Relaxed structures: I-42d CuGaS2(101) on I4/mmm BaO2(110)

3 cells of CuGaS2(101) on 5 of BaO2(110), with [010] along [1-10]; the film is strained by +1.0% and −3.2% in the plane and +0.8% along its normal. The learned potential PET-MAD placed the film on the substrate, for up to three pairs of terminations. DFT then relaxed up to 6 Å on each side of the interface, with the rest of the substrate held and the rest of the film rigid, and the same atoms of each slab alone.

The interface (35 Ba, 30 Cu, 30 Ga, 70 O and 60 S atoms), relaxed in r2SCAN+rVV10:
225
Lattice="3.3146 4.2127 0 -15.0429 8.4255 0 0 0 56" pbc="T T F"
O -2.091 1.648 7.217
O -3.257 2.562 7.22
O 1.078 2.562 7.22
Ba -5.354 4.209 7.21
Ba -1.019 4.209 7.21
O -7.446 5.861 7.217
O -3.111 5.861 7.217
O -8.611 6.774 7.22
O -4.277 6.774 7.22
Ba -10.708 8.422 7.21
Ba -6.373 8.422 7.21
O -12.8 10.073 7.217
O -8.466 10.073 7.217
O -9.631 10.987 7.22
Ba -11.728 12.635 7.21
O -0.583 0.458 9.827
O -4.77 3.755 9.821
O -0.436 3.755 9.821
O -5.938 4.671 9.827
O -1.603 4.671 9.827
O -10.124 7.967 9.821
O -5.79 7.967 9.821
O -11.292 8.884 9.827
O -6.957 8.884 9.827
O -11.144 12.18 9.821
Ba -2.678 2.102 9.854
Ba -8.032 6.315 9.854
Ba -3.697 6.315 9.854
Ba -13.386 10.528 9.854
Ba -9.052 10.528 9.854
Ba 0 0 12.538
O -2.092 1.646 12.538
O -3.263 2.567 12.538
O 1.072 2.567 12.538
Ba -5.354 4.213 12.538
Ba -1.02 4.213 12.538
O -7.446 5.859 12.538
O -3.111 5.858 12.538
O -8.617 6.78 12.538
O -4.282 6.78 12.538
Ba -10.709 8.425 12.538
Ba -6.374 8.425 12.538
O -12.8 10.071 12.538
O -8.466 10.071 12.538
O -9.637 10.992 12.538
O -0.585 0.461 15.218
Ba -2.677 2.106 15.218
Ba 1.657 2.106 15.218
O -4.769 3.752 15.218
O -0.434 3.752 15.218
O -5.94 4.673 15.218
O -1.605 4.673 15.218
Ba -8.031 6.319 15.218
Ba -3.697 6.319 15.218
O -10.123 7.965 15.218
O -5.789 7.965 15.218
O -11.294 8.886 15.218
O -6.96 8.886 15.218
Ba -9.051 10.532 15.218
O -11.143 12.178 15.218
Ba 0 0 17.898
O -2.092 1.646 17.898
O -3.263 2.567 17.898
O 1.072 2.567 17.898
Ba -5.354 4.213 17.898
Ba -1.02 4.213 17.898
O -7.446 5.859 17.898
O -3.111 5.858 17.898
O -8.617 6.78 17.898
O -4.282 6.78 17.898
Ba -10.709 8.425 17.898
Ba -6.374 8.425 17.898
O -12.8 10.071 17.898
O -8.466 10.071 17.898
O -9.637 10.992 17.898
Ba -8.022 6.346 20.548
O -0.566 0.428 20.563
Ba -2.689 2.099 20.567
Ba 1.651 2.097 20.565
O -4.802 3.794 20.595
O -0.452 3.752 20.585
O -1.618 4.664 20.567
Ba -3.695 6.329 20.596
O -10.094 7.949 20.635
O -5.799 8.009 20.606
O -6.962 8.92 20.607
Ba -9.05 10.534 20.572
O -11.133 12.149 20.607
O -5.965 4.708 20.654
O -11.255 8.861 20.698
O -3.295 2.525 23.104
O 1.054 2.525 23.133
O -12.849 10.012 23.085
Ba -0.11 0.066 23.22
O -2.125 1.64 23.211
Ba -1.028 4.182 23.227
O -3.099 5.893 23.157
O -8.497 6.767 23.165
O -4.255 6.811 23.218
O -8.522 10.159 23.192
Ba -5.291 4.177 23.283
Ba -6.302 8.438 23.268
Ba -10.751 8.461 23.371
O -7.352 5.988 23.727
O -9.649 10.951 23.782
Cu -7.41 6.079 25.683
Cu -9.871 11.27 25.674
S -3.461 4.237 26
S -9.59 5.747 26.07
S -12.115 11.244 26.055
Cu -1.509 4.779 26.539
Cu -3.717 6.157 27.122
Cu -0.766 0.454 27.158
Cu -9.818 7.595 27.246
S -5.957 6.519 27.27
S 0.36 5.169 27.444
S -12.032 7.9 27.364
Ga -3.585 3.117 27.95
Ga -6.396 8.709 27.883
Ga -12.466 10.094 27.9
S 0.378 1.667 28.578
S -2.481 7.273 28.563
S -8.557 8.67 28.637
Ga -6.36 5.208 29.125
Ga -0.194 3.77 29.205
Ga -9.142 10.795 29.181
S -8.528 5.135 29.744
S -2.39 3.785 29.787
S -11.322 10.762 29.772
Cu -0.073 0.281 30.324
Cu -2.915 5.931 30.348
Cu -9.022 7.272 30.36
S -5.114 5.877 30.932
S 1.047 4.485 30.97
S -11.214 7.288 30.965
Cu -2.791 2.415 31.545
Cu -5.596 8.032 31.545
Cu -11.715 9.436 31.545
S -1.677 6.585 32.146
S -7.796 7.989 32.146
S -13.915 9.394 32.146
Ga 0.619 3.103 32.734
Ga -5.5 4.507 32.734
Ga -8.305 10.124 32.734
S -1.572 3.09 33.339
S -7.691 4.494 33.339
S -10.496 10.111 33.339
Ga -2.078 5.224 33.938
Ga -8.197 6.628 33.938
Ga -14.316 8.033 33.938
S 1.85 3.809 34.527
S -4.27 5.213 34.527
S -10.389 6.617 34.527
Cu -1.944 1.743 35.133
Cu -4.749 7.36 35.133
Cu -10.868 8.764 35.133
S -0.829 5.914 35.721
S -6.948 7.318 35.721
S -13.068 8.722 35.721
Cu 1.502 2.447 36.316
Cu -4.617 3.851 36.316
Cu -7.421 9.468 36.316
S -0.698 2.404 36.917
S -3.502 8.021 36.917
S -9.622 9.426 36.917
Ga -1.207 4.539 37.505
Ga -7.326 5.943 37.505
Ga -10.13 11.56 37.505
S -3.398 4.526 38.11
S -9.517 5.931 38.11
S -12.322 11.547 38.11
Ga -1.099 1.043 38.71
Ga -3.903 6.66 38.71
Ga -10.023 8.065 38.71
S 0.024 5.245 39.298
S -6.095 6.649 39.298
S -12.214 8.054 39.298
Cu -3.769 3.179 39.905
Cu -6.574 8.796 39.905
Cu -12.693 10.2 39.905
S 0.15 1.733 40.492
S -2.655 7.35 40.492
S -8.774 8.754 40.492
Cu -0.323 3.883 41.087
Cu -6.442 5.287 41.087
Cu -9.247 10.904 41.087
S -2.523 3.841 41.688
S -8.642 5.245 41.688
S -11.447 10.862 41.688
Ga -0.227 0.358 42.276
Ga -3.032 5.975 42.276
Ga -9.151 7.379 42.276
S 0.896 4.558 42.881
S -5.223 5.963 42.881
S -11.342 7.367 42.881
Ga -2.924 2.48 43.481
Ga -5.729 8.097 43.481
Ga -11.848 9.501 43.481
S -1.806 6.697 44.063
S -7.925 8.102 44.063
S -14.044 9.506 44.063
Cu 0.474 3.209 44.708
Cu -5.645 4.613 44.708
Cu -8.45 10.23 44.708
S -1.73 3.208 45.268
S -7.849 4.612 45.268
S -10.653 10.229 45.268
Cu -2.103 5.391 45.902
Cu -8.223 6.795 45.902
Cu -14.342 8.199 45.902
S 1.777 3.993 46.402
S -4.342 5.397 46.402
S -10.461 6.801 46.402
Ga -2.179 1.895 47.115
Ga -4.983 7.512 47.115
Ga -11.102 8.916 47.115
Ga 0.932 2.391 47.695
Ga -5.187 3.795 47.695
Ga -7.992 9.412 47.695
S -1.002 5.985 47.804
S -7.122 7.39 47.804
S -13.241 8.794 47.804
S -0.915 2.614 48.815
S -7.035 4.018 48.815
S -9.839 9.635 48.815

The strained slab of I-42d CuGaS2(101) alone (30 Cu, 30 Ga and 60 S atoms), relaxed in r2SCAN+rVV10:
120
Lattice="3.3146 4.2127 0 -15.0429 8.4255 0 0 0 36" pbc="T T F"
S -3.476 4.207 6.537
S -9.595 5.611 6.537
S -12.4 11.228 6.537
Cu -1.488 4.673 7.057
Cu -7.607 6.078 7.057
Cu -10.412 11.695 7.057
Cu -0.79 0.457 7.751
Cu -3.595 6.074 7.751
Cu -9.714 7.478 7.751
S 0.316 5.155 8.075
S -5.804 6.56 8.075
S -11.923 7.964 8.075
Ga -3.574 3.139 8.514
Ga -6.379 8.756 8.514
Ga -12.498 10.16 8.514
S 0.353 1.653 9.217
S -2.452 7.27 9.217
S -8.571 8.674 9.217
Ga -0.221 3.775 9.84
Ga -6.341 5.18 9.84
Ga -9.145 10.797 9.84
S -2.411 3.769 10.408
S -8.53 5.173 10.408
S -11.335 10.79 10.408
Cu -0.088 0.299 10.992
Cu -2.893 5.916 10.992
Cu -9.012 7.32 10.992
S 1.028 4.487 11.609
S -5.091 5.891 11.609
S -11.21 7.295 11.609
Cu -2.791 2.427 12.193
Cu -5.595 8.044 12.193
Cu -11.715 9.449 12.193
S -1.677 6.598 12.794
S -7.796 8.002 12.794
S -13.915 9.406 12.794
Ga 0.619 3.115 13.382
Ga -5.5 4.519 13.382
Ga -8.305 10.136 13.382
S -1.572 3.103 13.987
S -7.691 4.507 13.987
S -10.496 10.124 13.987
Ga -2.078 5.237 14.586
Ga -8.197 6.641 14.586
Ga -14.316 8.045 14.586
S 1.85 3.821 15.175
S -4.269 5.226 15.175
S -10.388 6.63 15.175
Cu -1.944 1.756 15.781
Cu -4.748 7.373 15.781
Cu -10.867 8.777 15.781
S -0.829 5.926 16.369
S -6.948 7.33 16.369
S -13.067 8.735 16.369
Cu 1.503 2.459 16.964
Cu -4.616 3.864 16.964
Cu -7.421 9.481 16.964
S -0.697 2.417 17.565
S -6.817 3.821 17.565
S -9.621 9.438 17.565
Ga -1.206 4.551 18.153
Ga -7.325 5.956 18.153
Ga -10.13 11.573 18.153
S -3.397 4.539 18.758
S -9.517 5.943 18.758
S -12.321 11.56 18.758
Ga -1.098 1.056 19.358
Ga -3.903 6.673 19.358
Ga -10.022 8.077 19.358
S 0.025 5.258 19.946
S -6.095 6.662 19.946
S -12.214 8.066 19.946
Cu -3.769 3.192 20.552
Cu -6.574 8.809 20.552
Cu -12.693 10.213 20.552
S 0.15 1.746 21.14
S -2.654 7.362 21.14
S -8.773 8.767 21.14
Cu -0.323 3.896 21.735
Cu -6.442 5.3 21.735
Cu -9.246 10.917 21.735
S -2.523 3.853 22.336
S -8.642 5.258 22.336
S -11.447 10.874 22.336
Ga -0.227 0.371 22.924
Ga -3.032 5.988 22.924
Ga -9.151 7.392 22.924
S 0.896 4.571 23.529
S -5.223 5.975 23.529
S -11.342 7.379 23.529
Ga -2.924 2.492 24.129
Ga -5.729 8.109 24.129
Ga -11.848 9.513 24.129
S -1.805 6.71 24.711
S -7.924 8.114 24.711
S -14.043 9.518 24.711
Cu 0.475 3.222 25.356
Cu -5.644 4.626 25.356
Cu -8.449 10.243 25.356
S -1.729 3.221 25.916
S -7.848 4.625 25.916
S -10.653 10.242 25.916
Cu -2.103 5.403 26.55
Cu -8.222 6.807 26.55
Cu -14.341 8.212 26.55
S 1.777 4.006 27.05
S -4.342 5.41 27.05
S -10.461 6.814 27.05
Ga -2.178 1.907 27.762
Ga -4.983 7.524 27.762
Ga -11.102 8.929 27.762
Ga 0.933 2.403 28.343
Ga -5.187 3.807 28.343
Ga -7.991 9.424 28.343
S -1.002 5.998 28.452
S -7.121 7.402 28.452
S -13.24 8.806 28.452
S -0.915 2.626 29.463
S -7.034 4.031 29.463
S -9.839 9.648 29.463

The interface (35 Ba, 30 Cu, 30 Ga, 70 O and 60 S atoms), relaxed in r2SCAN+rVV10:
225
Lattice="3.3146 4.2127 0 -15.0429 8.4255 0 0 0 56" pbc="T T F"
O -2.091 1.648 7.125
O -3.257 2.562 7.128
O 1.078 2.562 7.128
Ba -5.354 4.209 7.119
Ba -1.019 4.209 7.119
O -7.446 5.861 7.125
O -3.111 5.861 7.125
O -8.611 6.774 7.128
O -4.277 6.774 7.128
Ba -10.708 8.422 7.119
Ba -6.373 8.422 7.119
O -12.8 10.073 7.125
O -8.466 10.073 7.125
O -9.631 10.987 7.128
Ba -11.728 12.635 7.119
O -0.583 0.458 9.735
O -4.77 3.755 9.73
O -0.436 3.755 9.73
O -5.938 4.671 9.735
O -1.603 4.671 9.735
O -10.124 7.967 9.73
O -5.79 7.967 9.73
O -11.292 8.884 9.735
O -6.957 8.884 9.735
O -11.144 12.18 9.73
Ba -2.678 2.102 9.763
Ba -8.032 6.315 9.763
Ba -3.697 6.315 9.763
Ba -13.386 10.528 9.763
Ba -9.052 10.528 9.763
Ba 0 0 12.446
O -2.092 1.646 12.446
O -3.263 2.567 12.446
O 1.072 2.567 12.446
Ba -5.354 4.213 12.446
Ba -1.02 4.213 12.446
O -7.446 5.859 12.446
O -3.111 5.858 12.446
O -8.617 6.78 12.446
O -4.282 6.78 12.446
Ba -10.709 8.425 12.446
Ba -6.374 8.425 12.446
O -12.8 10.071 12.446
O -8.466 10.071 12.446
O -9.637 10.992 12.446
O -0.585 0.461 15.127
Ba -2.677 2.106 15.127
Ba 1.657 2.106 15.127
O -4.769 3.752 15.127
O -0.434 3.752 15.127
O -5.94 4.673 15.127
O -1.605 4.673 15.127
Ba -8.031 6.319 15.127
Ba -3.697 6.319 15.127
O -10.123 7.965 15.127
O -5.789 7.965 15.127
O -11.294 8.886 15.127
O -6.96 8.886 15.127
Ba -9.051 10.532 15.127
O -11.143 12.178 15.127
Ba 0 0 17.807
O -2.092 1.646 17.807
O -3.263 2.567 17.807
O 1.072 2.567 17.807
Ba -5.354 4.213 17.807
Ba -1.02 4.213 17.807
O -7.446 5.859 17.807
O -3.111 5.858 17.807
O -8.617 6.78 17.807
O -4.282 6.78 17.807
Ba -10.709 8.425 17.807
Ba -6.374 8.425 17.807
O -12.8 10.071 17.807
O -8.466 10.071 17.807
O -9.637 10.992 17.807
O -4.774 3.75 20.448
Ba -9.04 10.551 20.447
O -0.508 0.43 20.51
Ba -2.656 2.083 20.497
Ba 1.67 2.12 20.495
O -0.43 3.741 20.488
O -5.938 4.663 20.471
O -1.59 4.656 20.509
Ba -8.024 6.316 20.531
Ba -3.688 6.31 20.471
O -10.11 7.972 20.5
O -11.265 8.891 20.492
O -11.076 12.153 20.549
O -5.837 8.009 20.569
O -7.007 8.914 20.649
O 1.164 2.582 23.05
O -3.102 5.823 23.031
O -8.672 6.725 23.049
O -12.719 10.092 23.032
O -2.084 1.616 23.062
O -3.242 2.535 23.073
Ba -5.282 4.168 23.081
O -4.267 6.721 23.058
Ba -1.008 4.181 23.169
O -7.466 5.873 23.186
Ba -15.023 8.44 23.228
Ba -10.704 8.469 23.193
Ba -6.217 8.315 23.309
O -9.234 10.74 23.393
O -12.597 7.351 24.629
S -8.661 8.537 25.758
S 0.302 1.617 26.006
S -2.601 7.224 25.98
Ga -9.287 10.617 26.266
S -2.58 3.705 26.857
S -8.75 5.148 26.89
S -11.482 10.66 26.881
Ga -6.597 4.788 27.044
Ga -0.426 3.294 27.173
Ga -9.196 7.303 27.536
Ga -0.113 0.09 27.596
Ga -3.003 5.777 27.629
S -11.404 7.256 28.077
S 0.986 4.543 28.307
S -5.202 5.961 28.304
Cu -11.832 9.403 28.746
Cu -2.921 2.475 28.762
Cu -5.78 8.124 28.77
S -1.804 6.548 29.416
S -7.977 7.977 29.37
S -14.027 9.331 29.426
Cu 0.487 3.055 29.945
Cu -8.423 10.16 29.92
Cu -5.651 4.485 29.971
S -1.709 3.084 30.599
S -7.846 4.491 30.595
S -10.629 10.07 30.573
Ga -2.232 5.205 31.201
Ga -8.36 6.638 31.167
Ga -11.146 12.189 31.189
S 1.689 3.791 31.781
S -4.43 5.195 31.781
S -10.549 6.599 31.781
Ga -2.131 1.712 32.38
Ga -4.936 7.329 32.38
Ga -11.055 8.733 32.38
S -1.008 5.914 32.969
S -7.127 7.318 32.969
S -13.246 8.722 32.969
Cu 1.318 2.444 33.575
Cu -4.802 3.848 33.575
Cu -7.606 9.465 33.575
S -0.882 2.402 34.163
S -3.687 8.019 34.163
S -9.806 9.423 34.163
Cu -1.355 4.552 34.758
Cu -7.474 5.956 34.758
Cu -10.279 11.573 34.758
S -3.555 4.509 35.359
S -9.675 5.914 35.359
S -12.479 11.531 35.359
Ga -1.26 1.027 35.947
Ga -4.064 6.644 35.947
Ga -10.183 8.048 35.947
S -0.136 5.227 36.552
S -6.255 6.631 36.552
S -12.374 8.036 36.552
Ga -3.956 3.148 37.151
Ga -6.761 8.765 37.151
Ga -12.88 10.169 37.151
S -0.029 1.733 37.74
S -2.833 7.35 37.74
S -8.953 8.754 37.74
Cu -0.508 3.88 38.346
Cu -6.627 5.284 38.346
Cu -9.432 10.901 38.346
S -2.708 3.838 38.934
S -8.827 5.242 38.934
S -11.631 10.859 38.934
Cu -0.376 0.371 39.529
Cu -3.181 5.988 39.529
Cu -9.3 7.392 39.529
S 0.738 4.541 40.13
S -5.381 5.946 40.13
S -11.5 7.35 40.13
Ga -3.085 2.463 40.718
Ga -5.89 8.08 40.718
Ga -12.009 9.484 40.718
S -1.961 6.663 41.323
S -8.081 8.068 41.323
S -14.2 9.472 41.323
Ga 0.337 3.18 41.922
Ga -5.782 4.585 41.922
Ga -8.586 10.201 41.922
S -1.854 3.169 42.511
S -7.973 4.574 42.511
S -10.778 10.191 42.511
Cu -2.333 5.316 43.117
Cu -8.452 6.72 43.117
Cu -11.257 12.337 43.117
S 1.586 3.87 43.705
S -4.533 5.274 43.705
S -10.652 6.678 43.705
Cu -2.211 1.805 44.303
Cu -5.016 7.422 44.303
Cu -11.135 8.826 44.303
S -1.101 5.982 44.9
S -7.22 7.386 44.9
S -13.339 8.79 44.9
Ga 1.184 2.492 45.477
Ga -4.935 3.896 45.477
Ga -7.739 9.513 45.477
S -1.012 2.549 46.086
S -3.817 8.166 46.086
S -9.936 9.57 46.086
Ga -1.456 4.698 46.794
Ga -7.575 6.102 46.794
Ga -10.379 11.719 46.794
S 2.392 3.364 47.224
S -3.727 4.769 47.224
S -9.846 6.173 47.224
Cu -1.937 1.167 47.556
Cu -4.741 6.784 47.556
Cu -10.86 8.188 47.556
Cu -3.777 2.889 48.209
Cu -6.581 8.505 48.209
Cu -12.701 9.91 48.209
S -0.459 5.068 48.772
S -6.578 6.473 48.772
S -12.697 7.877 48.772

The strained slab of I-42d CuGaS2(101) alone (30 Cu, 30 Ga and 60 S atoms), relaxed in r2SCAN+rVV10:
120
Lattice="3.3146 4.2127 0 -15.0429 8.4255 0 0 0 36" pbc="T T F"
S 0.268 1.607 6.528
S -2.536 7.224 6.527
S -8.655 8.628 6.527
Ga -0.374 3.362 7.637
S -2.549 3.717 7.569
Ga -6.493 4.766 7.637
S -8.669 5.122 7.569
Ga -9.297 10.382 7.637
S -11.472 10.739 7.569
Ga -0.126 0.215 8.229
Ga -2.93 5.832 8.229
Ga -9.049 7.236 8.229
S 0.98 4.544 8.943
S -5.139 5.948 8.943
S -11.258 7.352 8.943
Cu -2.89 2.488 9.457
Cu -5.695 8.105 9.457
Cu -11.814 9.509 9.457
S -1.774 6.575 10.08
S -7.893 7.979 10.08
S -14.012 9.383 10.08
Cu 0.539 3.111 10.649
Cu -5.58 4.515 10.65
Cu -8.385 10.132 10.65
S -1.663 3.103 11.282
S -7.782 4.507 11.282
S -10.586 10.124 11.282
Ga -2.183 5.235 11.871
Ga -8.302 6.639 11.871
Ga -11.107 12.257 11.871
S 1.739 3.821 12.473
S -4.38 5.226 12.473
S -10.499 6.63 12.473
Ga -2.081 1.743 13.072
Ga -4.886 7.36 13.072
Ga -11.005 8.764 13.072
S -0.958 5.944 13.661
S -7.077 7.349 13.661
S -13.196 8.753 13.661
Cu 1.368 2.474 14.267
Cu -4.752 3.879 14.267
Cu -7.556 9.495 14.267
S -0.832 2.432 14.855
S -3.637 8.049 14.855
S -9.756 9.454 14.855
Cu -1.305 4.582 15.45
Cu -7.424 5.987 15.45
Cu -10.229 11.604 15.45
S -3.505 4.54 16.051
S -9.624 5.944 16.051
S -12.429 11.561 16.051
Ga -1.21 1.058 16.638
Ga -4.014 6.675 16.638
Ga -10.133 8.079 16.638
S -0.086 5.258 17.244
S -6.205 6.662 17.244
S -12.324 8.066 17.244
Ga -3.906 3.179 17.843
Ga -6.711 8.796 17.843
Ga -12.83 10.2 17.843
S 0.021 1.764 18.432
S -2.783 7.381 18.432
S -8.902 8.785 18.432
Cu -0.458 3.911 19.038
Cu -6.577 5.315 19.038
Cu -9.382 10.932 19.038
S -2.658 3.869 19.626
S -8.777 5.273 19.626
S -11.581 10.89 19.626
Cu -0.326 0.402 20.221
Cu -3.13 6.019 20.221
Cu -9.25 7.423 20.221
S 0.789 4.572 20.822
S -5.331 5.976 20.822
S -11.45 7.381 20.822
Ga -3.035 2.494 21.409
Ga -5.84 8.111 21.409
Ga -11.959 9.515 21.409
S -1.911 6.694 22.015
S -8.031 8.098 22.015
S -14.15 9.502 22.015
Ga 0.388 3.211 22.614
Ga -5.732 4.615 22.614
Ga -8.536 10.232 22.614
S -1.804 3.2 23.203
S -7.923 4.604 23.203
S -10.728 10.221 23.203
Cu -2.283 5.347 23.809
Cu -8.402 6.751 23.809
Cu -14.521 8.155 23.809
S 1.636 3.9 24.397
S -4.483 5.305 24.397
S -10.602 6.709 24.397
Cu -2.161 1.836 24.995
Cu -4.965 7.453 24.995
Cu -11.085 8.857 24.995
S -1.051 6.012 25.592
S -7.17 7.417 25.592
S -13.289 8.821 25.592
Ga 1.235 2.523 26.169
Ga -4.885 3.927 26.169
Ga -7.689 9.544 26.169
S -0.962 2.58 26.778
S -7.081 3.984 26.778
S -9.886 9.601 26.778
Ga -1.405 4.728 27.486
Ga -7.525 6.133 27.486
Ga -10.329 11.75 27.486
S 2.442 3.395 27.916
S -3.677 4.799 27.916
S -9.796 6.203 27.916
Cu -1.887 1.197 28.248
Cu -4.691 6.814 28.248
Cu -10.81 8.218 28.248
Cu -3.727 2.919 28.901
Cu -6.531 8.536 28.901
Cu -12.65 9.94 28.901
S -0.409 5.099 29.464
S -6.528 6.503 29.464
S -12.647 7.907 29.464
